Relaxed structures: R-3m RbSmS2(10-14) on P3221 SiO2(10-10)

3 cells of RbSmS2(10-14) on 4 of SiO2(10-10), with [12-3-1] along [1-210]; the film is strained by −1.3% and −4.9% in the plane and +1.3% along its normal. The learned potential PET-MAD placed the film on the substrate, for up to three pairs of terminations. DFT then relaxed up to 6 Å on each side of the interface, with the rest of the substrate held and the rest of the film rigid, and the same atoms of each slab alone.

The interface (120 O, 18 Rb, 36 S, 60 Si and 18 Sm atoms), relaxed in r2SCAN+rVV10:
252
Lattice="-9.748 0 0 -4.874 -10.7655 0 0 0 53.76" pbc="T T F"
O -10.149 -6.26 7.301
O -5.275 -6.26 7.301
O -5.275 -0.878 7.301
O -0.401 -0.878 7.301
Si -9.779 -7.012 8.552
Si -4.905 -7.012 8.552
Si -9.779 -1.629 8.552
Si -4.905 -1.629 8.552
O -10.487 -8.347 9.094
O -5.613 -8.347 9.094
O -10.487 -2.964 9.094
O -5.613 -2.964 9.094
O -8.673 -6.57 9.648
O -3.799 -6.57 9.648
O -8.673 -1.187 9.648
O -3.799 -1.187 9.648
O -12.494 -9.588 10.238
O -7.62 -9.588 10.238
O -7.62 -4.205 10.238
O -2.746 -4.205 10.238
Si -11.027 -8.972 10.484
Si -6.153 -8.972 10.484
Si -11.027 -3.589 10.484
Si -6.153 -3.589 10.484
Si -8.588 -5.385 10.76
Si -3.714 -5.385 10.76
Si -8.588 -0.003 10.76
Si -3.714 -0.003 10.76
O -10.067 -10.167 10.991
O -5.193 -10.167 10.991
O -10.067 -4.784 10.991
O -5.193 -4.784 10.991
O -11.06 -7.793 11.586
O -6.186 -7.793 11.586
O -6.186 -2.411 11.586
O -1.312 -2.411 11.586
O -8.052 -6.005 12.143
O -3.178 -6.005 12.143
O -8.052 -0.623 12.143
O -3.178 -0.623 12.143
Si -12.003 -7.187 12.747
Si -7.129 -7.187 12.747
Si -7.129 -1.804 12.747
Si -2.255 -1.804 12.747
O -12.946 -8.37 13.311
O -8.072 -8.37 13.311
O -8.072 -2.987 13.311
O -3.198 -2.987 13.311
O -11.078 -6.573 13.912
O -6.204 -6.573 13.912
O -6.204 -1.19 13.912
O -1.33 -1.19 13.912
O -10.093 -9.575 14.48
O -5.219 -9.575 14.48
O -10.093 -4.193 14.48
O -5.219 -4.193 14.48
Si -13.49 -8.971 14.706
Si -8.616 -8.971 14.706
Si -8.616 -3.588 14.706
Si -3.742 -3.588 14.706
Si -11.053 -5.383 15.006
Si -6.179 -5.383 15.006
Si -6.179 0 15.006
Si -1.305 0 15.006
O -12.53 -10.161 15.232
O -7.656 -10.161 15.232
O -7.656 -4.779 15.232
O -2.782 -4.779 15.232
O -8.641 -7.781 15.8
O -3.767 -7.781 15.8
O -8.641 -2.398 15.8
O -3.767 -2.398 15.8
O -10.51 -5.987 16.398
O -5.636 -5.987 16.398
O -5.636 -0.604 16.398
O -0.762 -0.604 16.398
Si -9.575 -7.177 16.966
Si -4.701 -7.177 16.966
Si -9.575 -1.794 16.966
Si -4.701 -1.794 16.966
O -10.51 -8.367 17.535
O -5.636 -8.367 17.535
O -10.51 -2.984 17.535
O -5.636 -2.984 17.535
O -8.641 -6.573 18.133
O -3.767 -6.573 18.133
O -8.641 -1.19 18.133
O -3.767 -1.19 18.133
O -12.53 -9.575 18.701
O -7.656 -9.575 18.701
O -7.656 -4.193 18.701
O -2.782 -4.193 18.701
Si -11.053 -8.971 18.927
Si -6.179 -8.971 18.927
Si -11.053 -3.588 18.927
Si -6.179 -3.588 18.927
Si -8.616 -5.383 19.227
Si -3.742 -5.383 19.227
Si -8.616 0 19.227
Si -3.742 0 19.227
O -10.093 -10.161 19.453
O -5.219 -10.161 19.453
O -10.093 -4.779 19.453
O -5.219 -4.779 19.453
O -11.078 -7.781 20.021
O -6.204 -7.781 20.021
O -6.204 -2.398 20.021
O -1.33 -2.398 20.021
O -8.073 -5.987 20.619
O -3.199 -5.987 20.619
O -8.073 -0.604 20.619
O -3.199 -0.604 20.619
Si -12.012 -7.177 21.187
Si -7.138 -7.177 21.187
Si -7.138 -1.794 21.187
Si -2.264 -1.794 21.187
O -12.947 -8.367 21.756
O -8.073 -8.367 21.756
O -8.073 -2.984 21.756
O -3.199 -2.984 21.756
O -11.078 -6.573 22.354
O -6.204 -6.573 22.354
O -6.204 -1.19 22.354
O -1.33 -1.19 22.354
O -10.093 -9.575 22.922
O -5.219 -9.575 22.922
O -10.093 -4.193 22.922
O -5.219 -4.193 22.922
Si -13.49 -8.971 23.148
Si -8.616 -8.971 23.148
Si -8.616 -3.588 23.148
Si -3.742 -3.588 23.148
Si -11.063 -5.371 23.425
Si -6.18 -5.367 23.426
Si -6.174 -0.032 23.472
Si -1.295 -0.034 23.476
O -12.512 -10.139 23.709
O -7.632 -10.141 23.695
O -7.661 -4.783 23.665
O -2.792 -4.782 23.676
O -8.679 -7.789 24.221
O -3.788 -7.757 24.174
O -3.707 -2.32 24.187
O -8.627 -2.374 24.294
O -10.494 -5.937 24.803
O -5.54 -5.863 24.807
O -5.752 -0.811 24.832
O -0.834 -0.777 24.855
Si -4.578 -7.018 25.341
Si -9.504 -7.053 25.375
Si -4.577 -1.774 25.457
Si -9.482 -1.761 25.57
O -5.603 -8.034 26.066
O -10.463 -8.103 26.162
O -8.35 -6.329 26.222
O -4.895 -3.155 26.228
O -3.382 -6.515 26.267
O -9.784 -3.124 26.4
O -3.917 -0.757 26.524
O -9.007 -0.748 26.802
O -7.744 -9.268 26.985
O -11.184 -4.973 27.343
O -6.35 -4.838 27.332
O -12.556 -9.46 27.352
Si -6.442 -8.422 27.366
Si -11.192 -8.607 27.507
Si -7.607 -5.771 27.526
Si -2.704 -5.903 27.581
Si -8.657 -10.422 27.692
Si -5.093 -3.851 27.71
Si -10.02 -3.952 27.793
Si -13.799 -10.34 27.913
O -10.083 -9.646 28.162
O -5.371 -9.348 28.205
O -3.878 -4.965 28.197
O -11.752 -7.257 28.322
O -7.012 -7.149 28.256
O -8.757 -4.942 28.33
O -5.247 -2.808 28.846
O -10.351 -2.996 29.004
S -2.76 -0.546 29.278
S -8.663 -0.093 29.989
Rb -5.598 -0.798 30.504
Sm -6.293 -9.456 30.801
Rb -3.833 -3.995 30.806
Rb -11.982 -7.93 31.011
S -5.337 -7.019 31.045
Sm -9.513 -2.679 30.959
Sm -7.882 -6.053 31.211
S -8.859 -8.627 31.341
S -7.099 -3.516 31.251
S -10.538 -5.17 31.44
S -6.273 -9.871 33.588
S -9.655 -2.481 33.865
Rb -12.855 -10.528 33.961
S -7.917 -6.144 34.027
Sm -8.848 -8.726 34.063
Sm -10.506 -5.129 34.143
Rb -4.794 -6.939 34.171
Rb -6.47 -3.323 34.27
S -11.421 -7.735 34.403
S -3.332 -4.083 34.396
Sm -2.392 -1.548 34.38
S -4.918 -0.545 34.377
S -8.866 -8.755 37.031
S -10.49 -5.166 37.031
S -2.367 -1.578 37.031
Rb -5.713 -9.47 37.238
Sm -11.399 -7.673 37.236
Rb -7.337 -5.881 37.238
Sm -3.275 -4.084 37.236
Rb -8.962 -2.293 37.238
Sm -4.9 -0.495 37.236
S -12.308 -10.183 37.445
S -4.184 -6.594 37.445
S -5.809 -3.006 37.445
S -11.394 -7.718 40.108
S -3.27 -4.13 40.108
S -4.895 -0.541 40.108
Sm -12.302 -10.225 40.312
Rb -8.24 -8.433 40.315
Sm -4.179 -6.636 40.312
Rb -9.865 -4.845 40.315
Sm -5.803 -3.048 40.312
Rb -1.742 -1.256 40.315
S -5.088 -9.147 40.522
S -6.712 -5.558 40.522
S -8.337 -1.97 40.522
S -12.28 -10.194 43.107
S -4.157 -6.605 43.107
S -5.782 -3.017 43.107
Sm -5.03 -9.149 43.318
Rb -10.788 -7.383 43.345
Sm -6.655 -5.56 43.318
Rb -2.664 -3.795 43.345
Sm -8.28 -1.972 43.318
Rb -4.289 -0.206 43.345
S -7.597 -8.141 43.437
S -9.221 -4.552 43.437
S -1.098 -0.964 43.437
S -5.101 -9.181 46.085
Sm -7.666 -8.172 46.087
S -6.725 -5.593 46.085
Sm -9.29 -4.584 46.087
S -8.35 -2.004 46.085
Sm -1.167 -0.995 46.087
S -8.444 -10.679 46.542
S -10.068 -7.09 46.542
S -1.945 -3.502 46.542
Rb -11.669 -9.936 46.582
Rb -3.546 -6.348 46.582
Rb -5.17 -2.759 46.582

The strained slab of R-3m RbSmS2(10-14) alone (18 Rb, 36 S and 18 Sm atoms), relaxed in r2SCAN+rVV10:
72
Lattice="-9.748 0 0 -4.874 -10.7655 0 0 0 28.8" pbc="T T F"
S -8.113 -8.752 6.544
Rb -11.286 -7.987 6.494
S -9.737 -5.163 6.542
Rb -3.162 -4.401 6.478
S -1.614 -1.575 6.542
Rb -4.787 -0.811 6.482
Sm -5.659 -9.808 6.989
S -4.672 -7.208 6.989
Sm -7.283 -6.219 6.989
S -6.296 -3.619 6.989
Sm -8.908 -2.631 6.989
S -7.921 -0.031 6.989
S -5.59 -9.78 9.687
S -7.215 -6.192 9.687
S -8.839 -2.603 9.687
Rb -8.732 -9.004 9.813
Sm -4.598 -7.178 9.807
Rb -10.357 -5.415 9.812
Sm -6.223 -3.59 9.806
Rb -2.234 -1.827 9.811
Sm -7.848 -0.002 9.807
S -11.809 -8.201 10.016
S -3.686 -4.612 10.016
S -5.311 -1.024 10.016
S -12.769 -10.757 12.669
S -4.646 -7.168 12.669
S -6.27 -3.579 12.669
Rb -6.174 -10.042 12.876
Sm -11.861 -8.25 12.874
Rb -7.799 -6.453 12.876
Sm -3.737 -4.662 12.874
Rb -9.424 -2.865 12.876
Sm -5.362 -1.073 12.874
S -9.327 -9.328 13.083
S -10.951 -5.74 13.083
S -2.828 -2.151 13.083
S -11.866 -8.204 15.746
S -3.742 -4.616 15.746
S -5.367 -1.027 15.746
Sm -9.333 -9.287 15.95
Rb -5.271 -7.49 15.953
Sm -10.957 -5.698 15.95
Rb -6.896 -3.901 15.953
Sm -2.834 -2.11 15.95
Rb -8.52 -0.312 15.953
S -6.799 -10.365 16.159
S -8.424 -6.776 16.159
S -10.048 -3.188 16.159
S -9.354 -9.318 18.745
S -10.979 -5.729 18.745
S -2.856 -2.141 18.745
Sm -6.856 -10.363 18.956
Rb -12.472 -8.539 18.982
Sm -8.481 -6.774 18.956
Rb -4.348 -4.951 18.982
Sm -10.106 -3.186 18.956
Rb -5.973 -1.362 18.982
S -5.915 -7.782 19.075
S -7.539 -4.193 19.075
S -9.164 -0.605 19.075
S -6.786 -10.33 21.723
Sm -5.846 -7.75 21.724
S -8.411 -6.742 21.723
Sm -7.47 -4.162 21.724
S -10.035 -3.153 21.723
Sm -9.095 -0.573 21.724
Rb -9.966 -9.575 22.22
S -13.191 -8.833 22.18
Rb -11.59 -5.987 22.22
S -5.068 -5.244 22.18
Rb -3.467 -2.398 22.22
S -6.693 -1.656 22.18

The interface (120 O, 18 Rb, 36 S, 60 Si and 18 Sm atoms), relaxed in r2SCAN+rVV10:
252
Lattice="-9.748 0 0 -4.874 -10.7655 0 0 0 50.4" pbc="T T F"
O -8.764 -6.82 6.543
O -3.89 -6.82 6.543
O -8.764 -1.437 6.543
O -3.89 -1.437 6.543
O -11.87 -10.005 6.781
O -6.995 -10.005 6.781
O -6.995 -4.622 6.781
O -2.122 -4.622 6.781
Si -8.28 -5.601 7.332
Si -3.406 -5.601 7.332
Si -8.28 -0.218 7.332
Si -3.406 -0.218 7.332
Si -10.784 -9.182 7.55
Si -5.91 -9.182 7.55
Si -10.784 -3.799 7.55
Si -5.91 -3.799 7.55
O -9.342 -9.734 7.638
O -4.468 -9.734 7.638
O -9.342 -4.351 7.638
O -4.468 -4.351 7.638
O -11.064 -7.964 8.494
O -6.19 -7.964 8.494
O -6.19 -2.581 8.494
O -1.316 -2.581 8.494
O -7.778 -5.902 8.896
O -2.904 -5.902 8.896
O -7.778 -0.52 8.896
O -2.904 -0.52 8.896
Si -11.986 -7.179 9.591
Si -7.112 -7.179 9.591
Si -7.112 -1.796 9.591
Si -2.238 -1.796 9.591
O -12.996 -8.296 10.166
O -8.122 -8.296 10.166
O -8.122 -2.913 10.166
O -3.248 -2.913 10.166
O -11.05 -6.605 10.778
O -6.176 -6.605 10.778
O -6.176 -1.223 10.778
O -1.302 -1.223 10.778
O -10.09 -9.585 11.301
O -5.216 -9.585 11.301
O -10.09 -4.202 11.301
O -5.216 -4.202 11.301
Si -13.493 -8.963 11.546
Si -8.619 -8.963 11.546
Si -8.619 -3.581 11.546
Si -3.745 -3.581 11.546
Si -11.053 -5.383 11.847
Si -6.179 -5.383 11.847
Si -6.179 0 11.847
Si -1.305 0 11.847
O -12.53 -10.161 12.073
O -7.656 -10.161 12.073
O -7.656 -4.779 12.073
O -2.782 -4.779 12.073
O -8.641 -7.781 12.641
O -3.767 -7.781 12.641
O -8.641 -2.398 12.641
O -3.767 -2.398 12.641
O -10.51 -5.987 13.239
O -5.636 -5.987 13.239
O -5.636 -0.604 13.239
O -0.762 -0.604 13.239
Si -9.575 -7.177 13.807
Si -4.701 -7.177 13.807
Si -9.575 -1.794 13.807
Si -4.701 -1.794 13.807
O -10.51 -8.367 14.376
O -5.636 -8.367 14.376
O -10.51 -2.984 14.376
O -5.636 -2.984 14.376
O -8.641 -6.573 14.973
O -3.767 -6.573 14.973
O -8.641 -1.19 14.973
O -3.767 -1.19 14.973
O -12.53 -9.575 15.542
O -7.656 -9.575 15.542
O -7.656 -4.193 15.542
O -2.782 -4.193 15.542
Si -11.053 -8.971 15.768
Si -6.179 -8.971 15.768
Si -11.053 -3.588 15.768
Si -6.179 -3.588 15.768
Si -8.616 -5.383 16.068
Si -3.742 -5.383 16.068
Si -8.616 0 16.068
Si -3.742 0 16.068
O -10.093 -10.161 16.294
O -5.219 -10.161 16.294
O -10.093 -4.779 16.294
O -5.219 -4.779 16.294
O -11.078 -7.781 16.862
O -6.204 -7.781 16.862
O -6.204 -2.398 16.862
O -1.33 -2.398 16.862
O -8.073 -5.987 17.46
O -3.199 -5.987 17.46
O -8.073 -0.604 17.46
O -3.199 -0.604 17.46
Si -12.012 -7.177 18.028
Si -7.138 -7.177 18.028
Si -7.138 -1.794 18.028
Si -2.264 -1.794 18.028
O -12.947 -8.367 18.596
O -8.073 -8.367 18.596
O -8.073 -2.984 18.596
O -3.199 -2.984 18.596
O -11.078 -6.573 19.194
O -6.204 -6.573 19.194
O -6.204 -1.19 19.194
O -1.33 -1.19 19.194
O -10.093 -9.575 19.763
O -5.219 -9.575 19.763
O -10.093 -4.193 19.763
O -5.219 -4.193 19.763
Si -13.49 -8.971 19.989
Si -8.616 -8.971 19.989
Si -8.616 -3.588 19.989
Si -3.742 -3.588 19.989
Si -11.053 -5.383 20.289
Si -6.179 -5.383 20.289
Si -6.179 0 20.289
Si -1.305 0 20.289
O -12.53 -10.161 20.515
O -7.656 -10.161 20.515
O -7.656 -4.779 20.515
O -2.782 -4.779 20.515
O -8.641 -7.781 21.083
O -3.767 -7.781 21.083
O -8.641 -2.398 21.083
O -3.767 -2.398 21.083
O -10.491 -5.984 21.669
O -5.599 -5.914 21.677
O -5.631 -0.593 21.681
O -0.725 -0.637 21.686
Si -4.789 -7.202 22.183
Si -4.793 -1.871 22.185
Si -9.549 -7.146 22.289
Si -9.634 -1.911 22.271
O -5.885 -8.352 22.466
O -5.762 -3.107 22.558
O -10.647 -3.131 22.651
O -10.517 -8.106 23.142
O -8.497 -6.491 23.334
O -7.843 -9.809 23.414
O -4.055 -6.716 23.533
O -3.962 -1.455 23.497
O -8.779 -1.609 23.62
Si -6.442 -9.101 23.764
O -2.823 -4.42 23.899
O -7.739 -4.159 23.893
Si -6.267 -3.526 24.025
Si -11.135 -3.715 24.082
O -12.435 -9.192 24.159
O -5.271 -10.094 24.274
Si -3.867 -0.062 24.302
Si -8.618 -5.357 24.479
Si -3.929 -5.414 24.49
Si -10.844 -8.737 24.645
O -10.224 -10.3 24.664
O -10.14 -4.867 24.66
O -5.325 -4.642 24.686
O -6.531 -2.182 24.9
Si -13.62 -9.809 25.012
O -6.7 -8.061 24.979
O -1.431 -2.449 25.092
Si -8.136 -1.845 25.114
O -9.384 -8.161 25.378
O -3.002 -0.373 25.649
O -8.265 -0.362 25.808
Si -7.983 -7.675 25.872
O -7.979 -6.011 25.877
O -3.565 -6.042 25.946
O -11.586 -8.035 26.146
O -4.306 -8.751 26.248
O -8.653 -2.85 26.235
Si -2.501 -1.864 26.164
O -3.678 -2.828 26.476
Si -13.039 -7.49 26.591
Rb -5.368 -0.854 27.178
S -7.635 -8.452 27.828
S -1.527 -1.347 28.072
Sm -5.155 -9.678 28.398
Sm -8.771 -2.6 28.409
Sm -7.128 -5.823 28.505
Rb -3.008 -4.224 28.532
S -3.919 -7.17 28.633
S -9.633 -5.162 28.68
Rb -10.629 -8.243 28.78
S -6.136 -3.426 28.882
S -7.721 -0.041 28.962
S -5.485 -9.64 31.168
S -6.997 -6.194 31.244
Rb -2.17 -1.748 31.422
S -8.783 -2.552 31.492
Rb -8.578 -8.977 31.625
Sm -6.187 -3.521 31.632
Sm -4.435 -7.125 31.718
Sm -7.81 -0.017 31.674
Rb -10.183 -5.359 31.754
S -11.681 -8.178 31.912
S -3.592 -4.561 31.882
S -5.23 -0.963 31.892
S -12.653 -10.704 34.504
S -4.53 -7.115 34.504
S -6.154 -3.527 34.504
Rb -6.058 -9.989 34.711
Sm -11.745 -8.197 34.708
Rb -7.683 -6.4 34.711
Sm -3.621 -4.609 34.708
Rb -9.307 -2.812 34.711
Sm -5.246 -1.02 34.708
S -9.211 -9.275 34.917
S -10.835 -5.687 34.917
S -2.712 -2.099 34.917
S -11.75 -8.152 37.581
S -3.626 -4.563 37.581
S -5.251 -0.975 37.581
Sm -9.217 -9.234 37.785
Rb -5.155 -7.437 37.787
Sm -10.841 -5.645 37.785
Rb -6.779 -3.848 37.787
Sm -2.718 -2.057 37.785
Rb -8.404 -0.26 37.787
S -6.683 -10.312 37.994
S -8.307 -6.723 37.994
S -9.932 -3.135 37.994
S -9.238 -9.265 40.579
S -10.863 -5.676 40.579
S -2.74 -2.088 40.579
Sm -6.74 -10.31 40.791
Rb -12.355 -8.487 40.817
Sm -8.365 -6.721 40.791
Rb -4.232 -4.898 40.817
Sm -9.99 -3.133 40.791
Rb -5.857 -1.31 40.817
S -5.799 -7.729 40.91
S -7.423 -4.141 40.91
S -9.048 -0.552 40.91
S -6.67 -10.277 43.558
Sm -5.729 -7.698 43.559
S -8.295 -6.689 43.558
Sm -7.354 -4.109 43.559
S -9.919 -3.1 43.558
Sm -8.979 -0.521 43.559
S -13.075 -8.78 44.015
S -4.952 -5.191 44.015
S -6.576 -1.603 44.015
Rb -9.85 -9.522 44.054
Rb -11.474 -5.934 44.054
Rb -3.351 -2.345 44.054
